Relaxed structures from a DFT study of these cases:
- N on O's site with added H near the interface of amorphous HfO2 on amorphous InGaZn4O7
- N on O's site near the interface of amorphous HfO2 on amorphous InGaZn4O7

They can include metastable forms and reference structures, such as a clean host or a free molecule. Learned potentials proposed many of the starting structures, and made any amorphous part.

A periodic cell (Ga11HHf40In11NO156Zn44, charge -4), relaxed in r2SCAN:
264
Lattice="11 0 0 0 11 0 0 0 26.5684" pbc="T T T"
O 4.502 8.604 0.08
O 10.985 7.002 0.544
O 3.065 6.406 0.628
O 9.828 9.357 0.711
In 1.455 2.517 0.888
O 6.86 9.1 0.986
Zn 7.313 7.179 1.118
O 1.907 9.953 1.106
Zn 0.045 10.82 1.055
O 6.271 5.542 1.269
Zn 2.945 8.342 1.376
O 5.109 0.055 1.497
Zn 5.609 1.942 1.517
O 1.407 4.488 1.493
In 8.144 10.669 1.76
O 10.787 1.658 1.932
Zn 4.418 5.676 2
Zn 3.248 0.018 2.114
Zn 10.149 7.928 2.167
O 7.362 2.144 2.414
O 4.92 3.614 2.382
O 2.518 1.773 2.529
Zn 5.533 9.182 2.509
Zn 6.919 4.18 2.595
O 9.054 4.246 2.567
Ga 9.178 2.43 2.69
O 4.281 7.751 2.738
O 8.381 7.288 2.772
Zn 1.353 5.189 3.26
O 0.043 6.523 3.65
Zn 0.804 1.775 3.738
O 3.301 5.488 3.697
O 6.861 9.93 3.728
In 3.537 3.228 3.814
O 10.246 9.122 3.869
O 3.924 10.484 3.928
In 8.985 5.69 4.077
Zn 9.474 10.937 4.187
Zn 5.651 0.25 4.424
O 9.827 1.911 4.424
O 1.537 3.516 4.429
Ga 3.662 7.161 4.438
Zn 8.088 8.595 4.366
O 7.009 4.841 4.496
O 2.168 8.351 4.541
Ga 0.371 7.964 4.769
O 4.928 2.082 4.972
O 1.309 0.338 5.07
Ga 2.68 10.049 5.162
Zn 6.314 3.359 5.436
O 8.186 7.159 5.641
O 5.009 7.414 5.647
O 9.946 4.947 5.856
Zn 9.482 3.037 6.042
Zn 0.925 4.651 5.953
Zn 6.454 6.117 6.019
O 8.823 10.49 6.005
O 2.175 6.012 6.447
O 5.9 10.9 6.424
Ga 1.108 1.307 6.622
O 0.021 7.959 6.568
O 7.679 2.435 6.692
Zn 5.304 9.002 6.723
Zn 4.59 1.377 6.774
O 5.311 4.522 6.839
Ga 7.612 0.524 6.903
O 0.335 2.933 6.932
O 3.268 9.54 6.865
Zn 10.077 9.608 7.215
In 9.416 6.566 7.298
O 2.785 1.17 7.43
Zn 3.644 5.266 7.457
Zn 1.874 7.578 7.617
O 0.125 0.21 7.737
O 7.618 5.511 7.956
O 6.311 8.357 8.313
In 6.584 3.644 8.381
O 5.181 2.05 8.521
Ga 2.635 10.457 8.459
O 7.689 0.299 8.725
Zn 0.593 3.882 8.689
O 10.664 5.594 8.74
O 9.359 8.436 8.695
O 3.478 6.889 8.842
O 2.548 4.121 8.914
O 1.517 9.027 8.907
Zn 3.265 2.344 9.231
Ga 0.224 0.917 9.441
Zn 4.599 8.364 9.397
Zn 5.749 0.539 9.576
In 6.71 6.459 9.569
O 4.188 10.265 9.594
O 10.639 2.588 9.815
In 7.676 9.353 9.769
O 2.02 0.759 9.864
O 5.296 4.92 10.018
In 10.885 8.911 10.224
Zn 8.261 1.367 10.429
In 3.234 5.519 10.432
O 10.102 10.87 10.402
O 7.334 3.123 10.452
Ga 10.255 5.905 10.478
O 6.022 8.005 10.83
O 8.402 6.121 10.899
O 4.037 2.107 11.091
O 0.497 7.121 11.117
O 6.901 10.978 11.086
Zn 5.496 3.437 11.303
O 8.913 8.868 11.504
In 3.358 10.983 11.534
Zn 8.389 4.263 11.659
Zn 10.759 2.629 11.762
O 10.394 4.554 11.752
O 1.625 9.825 12.005
O 2.247 4.614 12.111
O 3.694 6.869 12.168
Zn 2.045 7.966 12.164
Zn 9.427 10.618 12.243
O 9.113 1.599 12.323
Zn 2.701 2.69 12.402
Zn 8.29 7.378 12.538
Ga 5.177 7.927 12.509
O 4.73 9.718 12.646
H 6.393 1.997 12.779
O 0.988 1.855 13.017
Zn 6.433 10.711 12.961
Zn 0.589 5.453 13.058
O 5.129 4.01 13.19
O 6.521 7.021 13.434
O 3.643 0.919 13.529
O 8.223 4.115 13.62
Zn 3.499 5.167 13.594
N 6.538 1.593 13.709
Zn 1.094 10.873 13.694
O 1.395 7.139 13.81
Ga 8.317 2.26 13.913
O 9.526 6.698 13.917
O 10.219 9.989 13.907
Zn 6.492 5.069 13.974
Zn 10.76 8.136 14.32
O 7.192 9.526 14.329
O 2.93 3.229 14.414
Zn 4.088 10.243 14.601
Hf 4.74 2.225 14.721
O 10.956 4.312 14.676
O 4.517 8.224 14.848
O 2.192 9.728 14.948
Hf 1.113 2.695 14.997
O 9.393 1.569 15.244
Hf 9.285 5.265 15.341
Hf 8.765 10.312 15.388
O 3.125 5.759 15.461
Hf 2.586 7.713 15.456
Hf 6.514 7.841 15.537
O 1.008 0.862 15.64
O 7.262 5.888 15.627
O 4.784 0.693 16.066
O 5.109 3.756 16.077
O 0.651 7.961 16.191
O 8.49 8.345 16.155
O 8.226 3.772 16.291
O 7.545 0.493 16.511
O 10.25 10.012 16.663
O 1.863 3.303 16.83
Hf 1.321 10.276 16.886
O 5.917 9.101 17.048
Hf 3.417 4.619 17.123
O 9.833 6.024 17.143
O 5.407 6.557 17.064
Hf 8.762 2.062 17.264
O 2.897 8.763 17.256
Hf 6.629 4.722 17.405
Hf 10.107 8.027 17.483
Hf 5.885 0.069 17.681
O 1.99 0.681 18.108
O 10.297 3.51 18.085
Hf 4.49 7.922 18.217
O 10.209 1.034 18.317
O 3.001 6.208 18.323
O 7.273 2.871 18.372
Hf 0.956 2.29 18.536
O 4.918 4.266 18.528
O 0.322 9.402 18.687
O 7.72 5.806 18.776
O 8.763 8.664 18.933
O 7.573 0.313 18.984
O 4.77 9.877 18.991
O 5.119 1.478 19.218
O 2.362 3.777 19.24
Hf 9.615 5.104 19.199
O 0.335 6.842 19.325
Hf 9.426 10.589 19.587
O 5.685 7.428 19.839
Hf 4.235 3.214 20.106
Hf 1.892 5.658 20.091
Hf 7.271 1.991 20.348
Hf 7.705 7.678 20.321
O 8.713 3.634 20.39
Hf 1.129 8.759 20.382
O 0.703 1.973 20.541
O 2.833 7.57 20.584
O 2.444 10.303 20.573
Hf 4.402 10.961 20.582
O 0.014 4.657 20.727
O 9.05 1.115 20.852
O 9.044 6.405 20.953
O 5.946 3.407 21.114
O 10.948 10.335 21.087
O 3.394 1.648 21.245
O 3.628 4.992 21.179
O 8.409 9.515 21.288
O 6.223 0.512 21.426
Hf 10.086 2.733 21.581
Hf 4.743 7.38 21.676
Hf 1.641 0.677 21.904
O 4.761 9.449 21.919
O 0.039 7.993 22.055
O 6.754 8.005 22.171
O 1.476 5.946 22.292
Hf 10.285 5.9 22.503
O 7.906 2.538 22.645
O 5.826 5.872 22.567
Hf 6.649 10.058 22.755
O 10.881 1.148 22.945
Hf 9.933 9.848 22.866
O 1.805 3.236 22.98
Hf 6.61 4.069 22.984
Hf 3.013 4.674 23.132
O 1.807 9.707 23.052
O 10.367 3.945 23.197
O 3.638 7.267 23.368
O 8.337 5.479 23.453
Hf 1.605 7.72 23.484
O 4.683 3.479 23.614
O 8.352 10.886 23.585
O 8.914 8.234 23.747
O 2.34 0.98 23.866
Hf 7.18 7.091 24.095
O 5.827 0.602 24.221
O 0.02 6.67 24.434
Hf 0.614 2.414 24.515
O 6.185 8.923 24.526
Hf 7.801 1.499 24.711
O 10.89 9.591 24.68
Hf 4.095 1.884 24.84
O 2.527 5.635 24.839
Zn 9.227 4.123 24.906
O 7.265 3.573 24.968
O 9.608 2.09 25.091
O 5.669 6.079 25.177
Hf 1.924 10.38 25.164
O 2.195 8.322 25.329
Hf 3.989 7.114 25.485
O 2.456 2.874 25.642
O 3.779 0.017 25.719
O 0.066 4.067 25.748
Hf 9.918 8.056 25.664
O 8.201 7.042 25.912
O 0.821 0.864 26.046
Hf 5.689 10.212 26.135
O 5.172 2.62 26.307
Zn 6.02 4.406 26.27
O 7.392 0.44 26.381
Hf 1.185 5.601 26.422

A periodic cell (Ga11HHf40In11NO156Zn44, charge +2), relaxed in r2SCAN:
264
Lattice="11 0 0 0 11 0 0 0 26.5684" pbc="T T T"
O 4.408 8.624 0.096
O 10.957 7.129 0.54
O 2.97 6.472 0.632
In 1.49 2.527 0.846
O 6.776 8.977 0.9
O 9.722 9.502 0.876
Zn 0.145 10.809 1.039
Zn 7.341 7.116 1.102
O 6.179 5.554 1.298
O 1.894 9.994 1.322
Zn 2.873 8.377 1.407
Zn 5.883 1.808 1.45
O 1.296 4.489 1.47
O 5.176 10.986 1.509
In 7.987 10.519 1.577
O 10.86 1.58 2.01
Zn 4.42 5.988 1.957
Zn 3.325 0.056 2.137
Zn 10.161 7.917 2.179
O 7.789 1.452 2.278
O 2.62 1.849 2.478
Zn 5.54 9.143 2.485
O 5.369 3.267 2.578
O 8.895 4.124 2.653
Zn 6.92 4.364 2.682
Ga 9.294 2.36 2.755
O 8.415 7.244 2.777
O 4.233 7.803 2.831
Zn 1.454 5.165 3.233
O 3.437 5.423 3.605
O 7.044 9.95 3.572
Zn 0.971 1.823 3.721
O 0.093 6.494 3.652
In 3.718 3.206 3.752
O 10.246 9.156 3.917
O 3.962 10.551 3.995
In 9.039 5.687 4.115
Zn 5.764 0.199 4.385
O 1.702 3.513 4.444
Zn 8.185 8.646 4.421
O 9.937 1.858 4.495
Ga 3.629 7.067 4.546
O 7.089 4.848 4.615
O 2.175 8.333 4.558
Zn 10.104 10.924 4.708
Ga 0.388 7.933 4.778
O 5.011 2.027 5.029
O 1.251 0.278 5.094
Ga 2.717 10.011 5.171
Zn 6.353 3.328 5.447
O 8.254 7.172 5.668
O 5.033 7.364 5.692
Zn 1.018 4.643 5.936
O 10.025 4.922 5.865
Zn 9.537 3.025 6.093
Zn 6.508 6.114 6.07
O 8.879 10.4 6.12
O 2.322 6.053 6.293
O 5.977 10.799 6.386
O 0.068 7.915 6.585
Ga 1.164 1.299 6.662
O 7.746 2.378 6.74
Zn 4.655 1.268 6.769
Zn 5.338 8.945 6.755
O 0.417 2.934 6.94
O 5.359 4.48 6.863
O 3.252 9.451 6.892
Ga 7.645 0.463 6.962
In 9.45 6.528 7.315
Zn 10.139 9.527 7.349
O 2.84 1.09 7.419
Zn 3.692 5.243 7.412
Zn 1.976 7.616 7.551
O 0.149 0.196 7.751
O 7.632 5.48 7.989
In 6.609 3.592 8.376
O 6.32 8.29 8.371
O 5.234 1.982 8.499
Ga 2.635 10.406 8.482
Zn 0.63 3.841 8.726
O 10.67 5.534 8.748
O 7.648 0.203 8.78
O 2.6 4.087 8.83
O 3.532 6.842 8.818
O 9.36 8.351 8.753
O 1.5 8.984 8.928
Zn 3.309 2.308 9.181
Ga 0.231 0.872 9.473
Zn 4.606 8.326 9.453
In 6.703 6.406 9.601
O 4.192 10.215 9.605
Zn 5.733 0.532 9.673
O 10.671 2.547 9.842
In 7.648 9.296 9.821
O 2.031 0.724 9.855
O 5.364 4.813 10.066
In 10.873 8.887 10.271
O 7.405 3.012 10.358
In 3.314 5.452 10.375
O 10.058 10.841 10.408
Zn 8.308 1.264 10.454
Ga 10.206 5.88 10.458
O 8.361 6.056 10.924
O 6.022 7.93 10.895
O 4.09 2.014 11.016
O 0.392 7.093 11.172
O 6.89 10.979 11.184
Zn 5.598 3.249 11.305
O 8.858 8.789 11.517
In 3.322 10.942 11.526
Zn 8.4 4.163 11.565
O 10.361 4.497 11.719
Zn 10.782 2.582 11.795
O 2.321 4.509 11.932
O 1.56 9.81 11.984
O 3.61 6.879 12.082
Zn 1.968 7.957 12.15
Zn 9.333 10.521 12.264
O 9.124 1.504 12.409
Zn 2.783 2.654 12.361
Zn 8.132 7.331 12.594
Ga 5.087 7.904 12.563
O 4.698 9.707 12.616
O 1.051 1.815 12.995
Zn 0.154 5.583 13.118
Zn 6.408 10.682 13.053
O 5.647 3.55 13.238
O 3.765 0.948 13.477
H 7.114 3.78 13.461
O 8.135 3.891 13.527
Zn 2.907 5.401 13.534
O 6.306 6.853 13.503
Zn 1 10.876 13.702
O 1.394 7.024 13.774
O 9.495 6.62 13.875
O 10.17 9.924 13.919
Ga 8.411 2.077 14.05
O 7.304 9.315 14.194
O 2.988 3.321 14.309
Zn 5.767 5.152 14.415
Zn 10.725 8.082 14.376
N 6.754 1.169 14.492
O 10.825 4.214 14.638
Zn 3.987 10.267 14.593
Hf 4.768 2.23 14.71
O 4.481 8.304 14.831
O 2.077 9.72 14.921
Hf 1.181 2.752 14.959
O 9.444 1.426 15.437
Hf 9.193 5.224 15.41
O 3.173 5.832 15.4
Hf 8.772 10.223 15.404
Hf 2.547 7.782 15.506
Hf 6.511 7.85 15.538
O 1.094 0.938 15.633
O 7.237 5.875 15.647
O 7.111 0.576 15.833
O 5.128 3.938 15.949
O 4.545 0.78 16.133
O 0.609 7.747 16.145
O 8.18 3.686 16.233
O 8.483 8.306 16.184
O 10.309 9.919 16.621
O 1.857 3.424 16.778
O 5.355 6.607 17.038
O 5.902 9.167 16.988
Hf 1.336 10.419 16.964
Hf 3.397 4.755 17.131
O 9.752 5.96 17.157
O 2.853 8.87 17.241
Hf 8.848 2.087 17.372
Hf 6.643 4.754 17.45
Hf 10.169 7.969 17.524
Hf 5.793 0.141 17.577
O 2.119 0.796 18.14
O 10.43 0.97 18.196
O 10.212 3.476 18.174
Hf 4.48 7.999 18.191
O 7.804 0.381 18.266
O 2.969 6.337 18.296
O 7.328 3.006 18.424
Hf 0.998 2.365 18.504
O 4.895 4.276 18.453
O 0.37 9.399 18.694
O 7.663 5.912 18.786
O 8.776 8.71 18.892
O 4.74 9.987 18.915
O 5.24 1.56 19.209
O 2.341 3.906 19.19
Hf 9.557 5.176 19.24
O 0.217 6.795 19.218
Hf 9.473 10.608 19.471
O 5.622 7.518 19.82
Hf 4.177 3.316 20.094
Hf 1.809 5.731 20.103
Hf 7.678 7.752 20.281
Hf 7.183 2.163 20.367
Hf 4.41 0.047 20.537
O 8.988 1.254 20.548
O 0.687 2.071 20.497
O 8.623 3.801 20.507
Hf 1.142 8.894 20.454
O 2.75 7.615 20.63
O 2.44 10.407 20.593
O 10.97 4.703 20.735
O 9.009 6.488 20.945
O 10.894 10.445 21.037
O 5.876 3.538 21.117
O 3.396 1.742 21.166
O 3.558 5.028 21.186
O 8.389 9.602 21.213
O 6.279 0.519 21.304
Hf 10.047 2.794 21.531
Hf 4.714 7.447 21.681
Hf 1.615 0.818 21.865
O 4.736 9.523 21.87
O 10.985 8.027 22.032
O 6.741 8.054 22.138
O 1.406 5.96 22.305
Hf 10.201 5.939 22.507
O 7.805 2.538 22.601
O 5.776 5.95 22.612
Hf 6.636 10.092 22.691
Hf 9.937 9.897 22.846
O 10.825 1.211 22.901
O 1.729 3.223 22.907
Hf 6.563 4.136 22.995
O 1.603 9.753 22.992
Hf 2.929 4.672 23.135
O 10.299 3.971 23.183
O 3.586 7.338 23.356
O 8.283 5.519 23.451
Hf 1.553 7.729 23.462
O 8.326 10.931 23.516
O 4.63 3.535 23.627
O 8.871 8.295 23.748
O 2.37 1.006 23.798
Hf 7.127 7.135 24.09
O 5.751 0.633 24.161
Hf 0.53 2.485 24.492
O 10.956 6.752 24.454
O 6.09 8.935 24.476
Hf 7.753 1.519 24.644
Hf 4.081 1.918 24.846
O 2.444 5.706 24.824
O 10.784 9.724 24.752
Zn 9.152 4.161 24.907
O 7.206 3.594 24.955
Hf 1.86 10.448 25.042
O 9.548 2.116 25.082
O 5.621 6.125 25.222
O 2.147 8.421 25.279
Hf 3.924 7.158 25.458
O 2.411 2.95 25.567
Hf 9.864 8.135 25.647
O 3.701 0.058 25.743
O 10.993 4.131 25.719
O 8.193 7.055 25.898
O 0.821 0.922 26.039
Hf 5.576 10.194 26.051
O 7.31 0.375 26.275
Zn 5.929 4.415 26.259
O 5.148 2.607 26.363
Hf 1.105 5.657 26.409

A periodic cell (Ga11HHf40In11NO156Zn44, charge +3, net moment 1 μB), relaxed in r2SCAN:
264
Lattice="11 0 0 0 11 0 0 0 26.5684" pbc="T T T"
O 4.394 8.629 0.127
O 10.94 7.12 0.561
O 2.952 6.484 0.665
In 1.431 2.533 0.855
O 9.691 9.493 0.891
O 6.72 8.958 0.969
Zn 0.112 10.802 1.042
Zn 7.332 7.114 1.144
O 6.167 5.558 1.338
O 1.882 9.998 1.281
Zn 5.953 1.787 1.426
O 1.281 4.492 1.479
Zn 2.858 8.377 1.45
O 5.183 10.99 1.504
In 7.977 10.492 1.628
O 10.833 1.571 2.02
Zn 4.409 6.025 1.989
Zn 3.312 0.073 2.089
Zn 10.152 7.921 2.194
O 7.781 1.443 2.309
O 2.612 1.851 2.461
O 5.367 3.241 2.523
Zn 5.485 9.168 2.58
O 8.869 4.126 2.672
Zn 6.901 4.353 2.71
Ga 9.282 2.364 2.783
O 8.403 7.267 2.791
O 4.203 7.802 2.877
Zn 1.454 5.186 3.224
O 3.447 5.409 3.613
O 0.093 6.514 3.646
O 7.03 9.965 3.594
Zn 0.97 1.841 3.71
In 3.714 3.212 3.726
O 10.25 9.179 3.907
O 3.993 10.548 3.945
In 9.026 5.715 4.119
Zn 5.771 0.26 4.385
O 1.701 3.526 4.423
O 9.944 1.871 4.512
Zn 8.206 8.732 4.517
O 7.064 4.873 4.614
Ga 3.587 7.026 4.632
O 2.175 8.357 4.552
Zn 10.146 10.94 4.728
Ga 0.392 7.959 4.765
O 5.012 2.068 5.013
O 1.282 0.301 5.066
Ga 2.745 10.029 5.139
Zn 6.365 3.351 5.489
O 8.244 7.189 5.672
O 5.041 7.385 5.706
Zn 1.036 4.694 5.898
O 10.035 4.961 5.85
Zn 9.555 3.066 6.1
Zn 6.505 6.136 6.092
O 8.875 10.354 6.084
O 2.382 6.102 6.241
O 5.991 10.851 6.374
Ga 1.185 1.354 6.617
O 0.08 7.927 6.57
O 7.759 2.413 6.718
Zn 5.357 8.984 6.742
Zn 4.669 1.316 6.767
Ga 7.685 0.492 6.914
O 0.459 2.997 6.898
O 5.347 4.507 6.874
O 3.287 9.5 6.864
In 9.453 6.567 7.312
O 2.847 1.139 7.392
Zn 10.197 9.552 7.369
Zn 3.701 5.301 7.468
Zn 1.971 7.666 7.548
O 0.088 0.294 7.666
O 7.621 5.519 7.977
In 6.583 3.646 8.414
O 6.348 8.348 8.352
Ga 2.659 10.462 8.447
O 5.22 2.019 8.513
O 7.71 0.267 8.725
Zn 0.644 3.893 8.676
O 10.703 5.586 8.701
O 3.48 6.912 8.836
O 9.42 8.382 8.769
O 1.448 9.096 8.842
O 2.603 4.151 8.863
Zn 3.305 2.357 9.193
Ga 0.221 0.916 9.398
Zn 4.627 8.372 9.443
Zn 5.796 0.52 9.578
In 6.708 6.474 9.591
O 4.202 10.271 9.579
O 10.648 2.597 9.74
O 2.021 0.778 9.815
In 7.742 9.337 9.796
O 5.326 4.902 10.024
In 10.956 8.951 10.346
Zn 8.315 1.357 10.421
O 7.334 3.081 10.407
In 3.26 5.52 10.426
Ga 10.234 5.927 10.411
O 10.079 10.915 10.392
O 8.402 6.138 10.864
O 6.027 8.006 10.865
O 4.022 2.112 11.056
O 0.503 7.079 11.119
O 6.964 10.964 11.071
Zn 5.511 3.389 11.337
O 8.967 8.876 11.527
In 3.325 10.994 11.486
Zn 8.36 4.269 11.596
Zn 10.85 2.648 11.658
O 10.364 4.542 11.671
O 1.587 9.78 11.897
O 2.225 4.604 12.042
O 3.705 6.864 12.12
Zn 2.081 7.96 12.198
Zn 9.419 10.669 12.264
O 9.153 1.678 12.382
Zn 2.69 2.688 12.386
Zn 8.319 7.376 12.554
Ga 5.17 7.923 12.578
O 4.71 9.741 12.589
Zn 0.463 5.591 12.908
Zn 6.441 10.681 12.916
O 0.976 1.827 12.962
H 6.907 2.141 13.038
O 5.064 3.986 13.175
O 6.555 6.995 13.421
O 3.582 0.911 13.467
O 8.069 4.11 13.509
N 6.33 1.515 13.601
Zn 3.41 5.166 13.576
Zn 1.095 10.848 13.657
O 1.403 7.087 13.792
O 9.637 6.623 13.857
O 10.232 9.986 13.88
Ga 9.079 2.652 13.995
Zn 6.412 5.059 13.986
O 7.223 9.52 14.265
O 2.857 3.222 14.374
Zn 10.774 8.141 14.352
O 10.559 3.939 14.545
Zn 4.068 10.235 14.544
Hf 4.655 2.284 14.74
O 4.538 8.209 14.715
O 2.192 9.65 14.838
Hf 1.069 2.627 15.019
O 9.518 1.499 15.319
Hf 9.224 5.332 15.405
O 3.104 5.731 15.44
Hf 2.59 7.691 15.447
Hf 8.782 10.318 15.368
Hf 6.53 7.853 15.519
O 1.135 0.794 15.559
O 7.258 5.879 15.617
O 4.72 0.669 15.985
O 5.064 3.764 16.068
O 8.518 8.312 16.1
O 8.215 3.731 16.224
O 0.667 7.913 16.182
O 7.502 0.521 16.417
O 10.284 9.989 16.62
O 1.757 3.346 16.791
Hf 1.355 10.264 16.889
O 5.386 6.59 17.009
O 5.911 9.126 16.99
Hf 3.349 4.652 17.157
O 9.845 6.013 17.158
O 2.929 8.801 17.19
Hf 8.708 2.036 17.289
Hf 6.591 4.723 17.402
Hf 10.129 8.034 17.498
Hf 5.849 0.091 17.618
O 1.956 0.717 18.087
O 10.22 3.5 18.134
Hf 4.498 7.943 18.187
O 10.189 1.019 18.299
O 2.963 6.263 18.314
O 7.243 2.943 18.365
Hf 0.9 2.309 18.542
O 4.877 4.3 18.514
O 0.345 9.406 18.66
O 7.686 5.845 18.755
O 7.572 0.399 18.882
O 8.752 8.684 18.919
O 4.769 9.901 18.951
O 5.103 1.507 19.193
O 2.323 3.818 19.196
Hf 9.553 5.096 19.226
O 0.281 6.863 19.337
Hf 9.384 10.608 19.579
O 5.634 7.425 19.833
Hf 4.182 3.234 20.091
Hf 1.838 5.683 20.097
Hf 7.206 2.008 20.303
Hf 7.666 7.673 20.286
O 8.624 3.656 20.446
Hf 1.076 8.771 20.388
O 0.642 2 20.543
Hf 4.364 10.975 20.545
O 2.751 7.57 20.645
O 2.406 10.306 20.585
O 10.952 4.673 20.749
O 8.974 1.133 20.846
O 8.964 6.393 20.992
O 5.892 3.408 21.123
O 10.885 10.35 21.07
O 3.342 1.667 21.194
O 3.578 5.005 21.189
O 8.351 9.525 21.283
O 6.191 0.505 21.389
Hf 10.018 2.734 21.586
Hf 4.694 7.382 21.669
Hf 1.591 0.707 21.86
O 4.72 9.446 21.887
O 10.968 7.982 22.069
O 6.719 7.979 22.155
O 1.405 5.934 22.325
Hf 10.236 5.901 22.502
O 5.774 5.883 22.645
O 7.86 2.525 22.731
Hf 6.622 10.025 22.676
Hf 9.919 9.834 22.866
O 10.848 1.169 22.97
O 1.782 3.253 22.998
Hf 6.531 4.054 22.965
Hf 2.977 4.708 23.147
O 1.598 9.735 23.051
O 10.332 3.939 23.211
O 3.579 7.258 23.369
Hf 1.553 7.713 23.469
O 4.639 3.491 23.638
O 8.275 5.416 23.553
O 8.303 10.848 23.579
O 2.378 0.975 23.809
O 8.872 8.203 23.758
Hf 7.107 7.084 24.095
O 5.74 0.612 24.223
Hf 0.573 2.477 24.495
O 10.977 6.715 24.493
O 6.08 8.897 24.495
Hf 7.747 1.449 24.656
Hf 4.039 1.87 24.794
O 10.763 9.681 24.783
Zn 9.14 4.1 24.881
O 2.471 5.663 24.878
O 7.145 3.522 25.031
O 9.523 2.152 25.127
Hf 1.837 10.422 25.077
O 5.605 6.111 25.26
O 2.155 8.399 25.291
Hf 3.908 7.151 25.486
O 2.457 2.886 25.632
O 0.015 4.093 25.743
Hf 9.849 8.094 25.661
O 3.689 0.054 25.774
O 8.142 7.07 25.941
O 0.784 0.912 26.037
Hf 5.562 10.181 26.045
O 7.301 0.344 26.327
O 5.222 2.626 26.344
Zn 5.92 4.454 26.291
Hf 1.095 5.658 26.415
